Relaxed point defects in SiSnSe4 (I-4)

Each is one defect in a periodic cell, named by the atoms that it adds and removes. Nearby atoms may have rearranged, and its site needn't be the most stable one. Unless it was free, the lattice is the bulk crystal's, which may come from another functional.

Se in place of one Si atom (Se33Si7Sn8, charge +2), loosely relaxed in r2SCAN+rVV10:
48
Lattice="-11.738 0 0 0 -11.738 0 -5.869 -5.869 9.8305" pbc="T T T"
Si -11.664 -5.935 0.029
Si -5.958 -5.853 0.015
Si -5.907 -0.013 0
Se -7.474 -7.154 1.113
Se -7.401 -1.354 1.073
Se -1.365 -1.234 1.122
Se -4.469 -10.479 1.233
Se -1.338 -7.322 1.154
Se -10.185 -4.615 1.16
Se -4.457 -4.607 1.183
Se -9.659 -10.429 1.81
Sn -5.91 -8.71 2.363
Sn -11.623 -2.938 2.436
Sn -5.91 -2.928 2.453
Sn -11.58 -8.818 2.599
Se -7.843 -10.179 3.557
Se -13.404 -4.336 3.591
Se -4.25 -13.154 3.695
Se -13.401 -10.267 3.702
Se -4.297 -7.296 3.74
Se -9.996 -13.244 3.814
Se -7.478 -4.489 3.772
Se -10.195 -7.229 3.999
Si -2.901 -14.608 4.826
Si -2.93 -8.761 4.848
Si -8.891 -3.138 4.905
Si -8.966 -8.754 5.091
Se -4.359 -4.198 5.945
Se -13.168 -13.337 6.004
Se -13.163 -7.479 5.979
Se -10.459 -4.342 5.977
Se -10.334 -10.236 6.141
Se -4.407 -9.955 6.128
Se -7.37 -7.604 6.201
Se -7.445 -13.776 6.398
Sn -14.627 -5.835 7.238
Sn -14.667 -11.722 7.308
Sn -8.852 -5.782 7.324
Sn -8.859 -11.8 7.552
Se -7.156 -15.712 8.133
Se -16.358 -7.352 8.443
Se -13.042 -16.151 8.642
Se -16.255 -13.233 8.636
Se -13.042 -10.255 8.625
Se -7.127 -10.338 8.722
Se -10.515 -13.263 8.786
Se -10.317 -7.286 8.776
Se -17.497 -17.459 9.795

Se in place of one Si atom (Se33Si7Sn8, charge +1, atomic moments summing to 0.7 μB), loosely relaxed in r2SCAN+rVV10:
48
Lattice="-11.738 0 0 0 -11.738 0 -5.869 -5.869 9.8305" pbc="T T T"
Si -5.89 -11.739 0.006
Si -5.911 -5.872 0.008
Se -1.415 -7.22 1.149
Se -10.243 -4.589 1.149
Se -7.377 -1.318 1.122
Se -4.432 -10.442 1.178
Se -7.398 -7.162 1.152
Se -4.436 -4.595 1.179
Se -1.497 -1.328 1.182
Se -9.971 -10.414 1.525
Sn -5.894 -8.77 2.445
Sn -11.664 -8.775 2.53
Sn -11.681 -2.961 2.479
Sn -5.901 -2.934 2.46
Se -4.221 -13.184 3.712
Se -13.381 -10.267 3.726
Se -7.589 -10.248 3.723
Se -4.243 -7.313 3.738
Se -13.396 -4.399 3.696
Se -10.052 -13.208 3.772
Se -7.503 -4.433 3.775
Se -10.107 -7.262 3.863
Si -2.927 -8.788 4.872
Si -8.849 -3.007 4.924
Si -2.917 -2.914 4.879
Si -8.845 -8.78 4.977
Se -13.169 -7.524 6.039
Se -10.382 -4.274 6.003
Se -4.388 -4.215 6.018
Se -13.19 -13.365 6.053
Se -10.299 -10.136 6.09
Se -4.409 -10.048 6.077
Se -7.352 -7.538 6.142
Se -7.394 -13.537 6.239
Sn -14.668 -11.73 7.346
Sn -14.632 -5.86 7.291
Sn -8.854 -5.825 7.332
Sn -8.841 -11.748 7.436
Se -7.203 -15.899 8.375
Se -16.281 -7.453 8.492
Se -13.027 -10.261 8.646
Se -13.053 -16.144 8.667
Se -16.283 -13.22 8.658
Se -10.475 -13.229 8.71
Se -7.16 -10.28 8.691
Se -10.408 -7.315 8.703
Se -17.547 -17.546 9.815
Si -17.587 -11.76 9.824

Se in place of one Sn atom (Se33Si8Sn7, charge +2), loosely relaxed in r2SCAN+rVV10:
48
Lattice="-11.738 0 0 0 -11.738 0 -5.869 -5.869 9.8305" pbc="T T T"
Si -5.874 -5.896 0.033
Si -5.798 -11.715 0.051
Se -10.179 -10.974 0.79
Se -10.23 -4.526 1.135
Se -1.679 -1.407 1.125
Se -4.343 -10.429 1.245
Se -7.365 -7.172 1.184
Se -4.39 -4.604 1.173
Se -7.265 -1.273 1.199
Se -1.378 -7.125 1.314
Sn -11.773 -2.94 2.443
Sn -5.886 -8.801 2.479
Se -11.664 -8.677 2.461
Sn -5.839 -2.964 2.478
Se -13.25 -10.051 3.648
Se -10.123 -13.181 3.691
Se -7.613 -10.285 3.678
Se -13.408 -4.411 3.74
Se -7.523 -4.406 3.743
Se -4.241 -13.198 3.792
Se -10.228 -7.311 3.836
Se -4.253 -7.287 3.774
Si -14.651 -14.647 4.913
Si -8.85 -8.865 4.918
Si -2.949 -8.717 4.93
Si -8.836 -2.922 4.857
Se -7.362 -13.395 6.049
Se -4.38 -10.123 5.993
Se -7.411 -7.481 6.008
Se -10.366 -4.196 5.967
Se -13.163 -13.354 6.054
Se -10.323 -10.107 6.107
Se -4.388 -4.209 6.089
Se -13.168 -7.572 6.169
Sn -8.952 -5.855 7.272
Sn -14.499 -5.72 7.3
Sn -8.839 -11.787 7.358
Sn -14.646 -11.748 7.375
Se -7.241 -16.131 8.526
Se -12.92 -16.062 8.715
Se -16.306 -13.252 8.658
Se -10.408 -13.243 8.744
Se -7.19 -10.353 8.725
Se -13.02 -10.288 8.687
Se -10.453 -7.341 8.672
Se -15.982 -7.051 9.107
Si -17.516 -11.749 9.828
Si -6.237 -5.919 9.782

Si in place of one Se atom (Se31Si9Sn8, charge -2), loosely relaxed in r2SCAN+rVV10:
48
Lattice="-11.738 0 0 0 -11.738 0 -5.869 -5.869 9.8305" pbc="T T T"
Si -11.813 -6.279 0.248
Si -10.116 -9.901 0.83
Se -7.313 -7.078 1.021
Se -4.436 -10.443 1.093
Se -10.285 -4.755 1.123
Se -1.373 -1.21 1.068
Se -7.342 -1.263 1.153
Se -4.289 -4.599 1.278
Se -1.624 -7.063 1.65
Sn -11.727 -2.965 2.323
Sn -5.917 -8.771 2.377
Sn -5.792 -2.881 2.428
Sn -11.786 -8.921 2.526
Se -10.075 -13.23 3.622
Se -7.476 -4.394 3.649
Se -7.551 -10.252 3.668
Se -4.272 -7.362 3.72
Se -13.389 -4.264 3.746
Se -4.239 -13.095 3.769
Se -13.419 -10.34 3.889
Se -10.195 -7.362 3.929
Si -8.799 -2.964 4.818
Si -3.046 -8.868 4.944
Si -8.783 -8.801 4.919
Si -14.611 -14.493 4.97
Se -7.327 -13.419 5.978
Se -13.264 -7.493 5.98
Se -10.283 -4.233 5.968
Se -4.375 -4.184 5.957
Se -10.204 -10.174 6.055
Se -4.472 -10.075 6.122
Se -13.272 -13.259 6.227
Se -7.309 -7.599 6.162
Sn -8.835 -5.895 7.332
Sn -14.69 -5.85 7.277
Sn -8.756 -11.817 7.36
Sn -14.816 -11.668 7.846
Se -12.987 -16.132 8.536
Se -12.715 -10.103 8.531
Se -7.259 -16.064 8.551
Se -10.528 -7.374 8.575
Se -16.364 -7.234 8.593
Se -10.363 -13.204 8.746
Se -6.909 -10.623 8.66
Se -16.562 -13.933 9.118
Si -17.539 -17.371 9.768
Si -11.641 -11.6 9.783
Si -11.766 -5.879 9.758

Si in place of one Se atom (Se31Si9Sn8, charge -1, atomic moments summing to 0.7 μB), relaxed in r2SCAN+rVV10:
48
Lattice="-11.738 0 0 0 -11.738 0 -5.869 -5.869 9.8305" pbc="T T T"
Si -5.794 -5.815 0.014
Si -0.158 -6.137 0.256
Si -10.091 -9.712 0.698
Se -4.431 -10.451 1.132
Se -7.327 -7.129 1.106
Se -7.339 -1.289 1.143
Se -1.267 -1.074 1.087
Se -10.296 -4.739 1.153
Se -4.319 -4.608 1.27
Se -1.679 -7.047 1.617
Sn -11.686 -2.895 2.32
Sn -5.94 -8.838 2.436
Sn -5.805 -2.889 2.446
Sn -11.788 -8.866 2.474
Se -10.036 -13.213 3.662
Se -4.215 -13.099 3.746
Se -7.615 -10.301 3.685
Se -7.463 -4.394 3.699
Se -13.354 -4.258 3.692
Se -13.393 -10.357 3.83
Se -4.309 -7.431 3.813
Se -10.216 -7.355 3.931
Si -14.606 -14.531 4.911
Si -8.834 -8.824 4.924
Si -8.786 -2.958 4.859
Si -2.991 -8.921 4.958
Se -7.328 -13.399 6.022
Se -13.219 -7.543 5.991
Se -10.296 -4.236 5.978
Se -4.339 -4.19 5.965
Se -10.267 -10.168 6.085
Se -7.332 -7.618 6.137
Se -13.207 -13.318 6.173
Se -4.419 -10.152 6.181
Sn -14.629 -5.864 7.255
Sn -8.852 -5.918 7.299
Sn -8.796 -11.8 7.374
Sn -14.728 -11.805 7.704
Se -12.958 -16.15 8.549
Se -7.3 -16.079 8.53
Se -12.84 -10.205 8.63
Se -10.478 -7.384 8.63
Se -16.33 -7.214 8.569
Se -6.994 -10.513 8.662
Se -10.379 -13.234 8.753
Se -16.656 -13.757 9.005
Si -17.47 -17.297 9.677
Si -11.742 -5.892 9.782

Si in place of one Se atom (Se31Si9Sn8, charge -3, atomic moments summing to 0.7 μB), loosely relaxed in r2SCAN+rVV10:
48
Lattice="-11.738 0 0 0 -11.738 0 -5.869 -5.869 9.8305" pbc="T T T"
Si -11.742 -6.329 0.228
Si -10.148 -9.899 0.773
Se -10.122 -4.988 1.04
Se -4.431 -10.456 1.107
Se -7.314 -7.088 1.062
Se -1.464 -1.048 1.109
Se -7.335 -1.255 1.154
Se -4.309 -4.599 1.283
Se -1.602 -7.079 1.611
Sn -11.663 -2.946 2.227
Sn -5.907 -8.78 2.387
Sn -5.79 -2.867 2.447
Sn -11.786 -8.927 2.505
Se -10.078 -13.125 3.747
Se -7.559 -10.256 3.66
Se -4.262 -7.363 3.711
Se -13.419 -4.275 3.715
Se -7.497 -4.33 3.676
Se -4.245 -13.111 3.814
Se -13.411 -10.333 3.898
Se -10.206 -7.376 3.935
Si -8.799 -14.607 4.854
Si -3.043 -8.863 4.948
Si -8.78 -8.804 4.921
Si -14.594 -14.554 4.957
Se -13.278 -7.48 5.995
Se -10.278 -4.21 5.95
Se -4.397 -4.174 6.012
Se -7.286 -13.396 6.05
Se -10.192 -10.137 6.11
Se -4.468 -10.068 6.118
Se -7.303 -7.585 6.138
Se -13.234 -13.29 6.163
Sn -14.715 -5.851 7.3
Sn -8.851 -5.893 7.31
Sn -8.735 -11.791 7.397
Sn -14.819 -11.752 7.811
Se -12.967 -16.142 8.522
Se -7.269 -16.044 8.459
Se -12.754 -10.127 8.54
Se -10.531 -7.384 8.568
Se -16.386 -7.225 8.638
Se -6.884 -10.628 8.712
Se -10.372 -13.19 8.752
Se -16.642 -14.02 9.011
Si -5.877 -17.348 9.765
Si -11.668 -11.602 9.798
Si -11.753 -5.881 9.756

Sn in place of one Se atom (Se31Si8Sn9, charge -2), relaxed in r2SCAN+rVV10:
48
Lattice="-11.738 0 0 0 -11.738 0 -5.869 -5.869 9.8305" pbc="T T T"
Si -0.168 -6.156 0.161
Sn -9.747 -9.737 0.748
Se -4.454 -10.478 1.07
Se -7.296 -7.041 1.056
Se -10.306 -4.741 1.074
Se -1.319 -1.214 1.055
Se -7.369 -1.267 1.222
Se -4.291 -4.609 1.393
Se -1.67 -7.013 1.584
Sn -11.719 -2.981 2.338
Sn -5.929 -8.797 2.364
Sn -11.811 -8.831 2.49
Sn -5.828 -2.906 2.501
Se -10.083 -13.254 3.658
Se -7.634 -10.209 3.657
Se -4.287 -7.426 3.749
Se -7.505 -4.415 3.723
Se -4.226 -13.132 3.799
Se -13.448 -10.36 3.759
Se -13.359 -4.287 3.777
Se -10.252 -7.269 3.958
Si -3.049 -8.963 4.919
Si -8.856 -8.73 4.924
Si -8.814 -2.966 4.887
Si -14.593 -14.525 5
Se -13.245 -7.602 5.943
Se -7.34 -13.376 5.998
Se -10.273 -10.166 5.992
Se -4.363 -4.223 5.979
Se -4.443 -10.199 6.119
Se -10.268 -4.202 6.092
Se -7.353 -7.591 6.165
Se -13.251 -13.284 6.252
Sn -14.676 -5.955 7.212
Sn -8.802 -11.762 7.338
Sn -8.822 -5.895 7.458
Sn -14.726 -11.677 7.899
Se -12.954 -16.249 8.467
Se -16.35 -7.36 8.491
Se -7.124 -16.082 8.588
Se -12.65 -10.007 8.611
Se -10.536 -7.474 8.612
Se -10.391 -13.164 8.739
Se -7.05 -10.461 8.656
Se -16.749 -13.709 8.826
Si -17.406 -17.466 9.742
Si -11.612 -11.553 9.827
Si -11.771 -5.971 9.772

Sn in place of one Se atom (Se31Si8Sn9, charge -1, atomic moments summing to 0.7 μB), loosely relaxed in r2SCAN+rVV10:
48
Lattice="-11.738 0 0 0 -11.738 0 -5.869 -5.869 9.8305" pbc="T T T"
Si -5.773 -5.745 0.019
Si -0.179 -6.056 0.175
Sn -9.716 -9.675 0.711
Se -4.456 -10.452 1.104
Se -7.317 -7.068 1.097
Se -10.3 -4.716 1.127
Se -1.247 -1.15 1.084
Se -7.359 -1.292 1.189
Se -4.314 -4.589 1.336
Se -1.683 -7.029 1.52
Sn -5.95 -8.815 2.406
Sn -11.694 -2.943 2.365
Sn -11.807 -8.834 2.454
Sn -5.834 -2.904 2.508
Se -10.066 -13.24 3.708
Se -13.452 -10.36 3.749
Se -7.675 -10.243 3.651
Se -13.357 -4.302 3.743
Se -4.22 -13.127 3.787
Se -4.315 -7.451 3.802
Se -7.495 -4.408 3.751
Se -10.274 -7.279 3.96
Si -14.605 -14.558 4.95
Si -3.024 -8.976 4.937
Si -8.891 -8.753 4.917
Si -8.803 -2.962 4.918
Se -13.222 -7.602 5.938
Se -7.334 -13.383 6.043
Se -10.301 -10.163 6.025
Se -4.349 -4.214 5.998
Se -7.361 -7.61 6.144
Se -10.283 -4.22 6.092
Se -13.203 -13.336 6.201
Se -4.448 -10.199 6.174
Sn -14.659 -5.968 7.205
Sn -8.812 -11.754 7.349
Sn -8.813 -5.899 7.393
Sn -14.69 -11.764 7.71
Se -12.972 -16.252 8.494
Se -16.333 -7.378 8.476
Se -7.164 -16.125 8.6
Se -12.8 -10.119 8.645
Se -10.397 -13.177 8.74
Se -7.099 -10.396 8.673
Se -10.456 -7.421 8.662
Se -16.682 -13.556 8.801
Si -17.36 -17.456 9.69
Si -11.75 -5.947 9.795

Sn in place of one Si atom (Se32Si7Sn9, charge -2), relaxed in r2SCAN+rVV10:
48
Lattice="-11.738 0 0 0 -11.738 0 -5.869 -5.869 9.8305" pbc="T T T"
Si -5.946 -0.173 0.001
Se -4.425 -10.525 1.036
Se -7.326 -7.098 0.962
Se -10.296 -4.698 0.97
Se -1.595 -1.398 1.081
Se -1.528 -7.118 1.342
Se -4.36 -4.633 1.394
Se -7.401 -1.254 1.367
Se -10.062 -10.315 1.485
Sn -5.857 -8.77 2.312
Sn -11.786 -3.038 2.31
Sn -11.695 -8.714 2.591
Sn -5.873 -2.93 2.565
Se -10.137 -13.322 3.612
Se -13.315 -10.329 3.743
Se -7.468 -10.134 3.742
Se -4.159 -7.42 3.672
Se -13.408 -4.375 3.739
Se -7.506 -4.46 3.808
Se -4.257 -13.166 3.863
Se -10.073 -7.192 3.852
Si -2.969 -8.939 4.9
Si -8.917 -3.028 4.891
Si -14.608 -14.598 4.975
Si -8.724 -8.653 4.967
Se -7.438 -13.344 5.904
Se -10.237 -10.074 5.925
Se -13.185 -7.581 5.933
Se -4.344 -4.305 5.96
Se -4.368 -10.201 6.094
Se -10.346 -4.249 6.101
Se -13.216 -13.373 6.22
Se -7.362 -7.436 6.25
Sn -8.829 -11.707 7.276
Sn -14.604 -5.931 7.252
Sn -8.872 -5.771 7.73
Sn -14.67 -11.741 7.79
Se -7.002 -15.646 8.434
Se -16.649 -13.517 8.537
Se -7.153 -10.354 8.626
Se -12.725 -9.961 8.593
Se -10.71 -7.59 8.623
Se -16.168 -7.413 8.561
Se -13.036 -16.24 8.664
Se -10.423 -13.103 8.679
Sn -17.548 -17.401 9.796
Si -5.96 -11.941 9.763
Si -11.67 -11.543 9.803
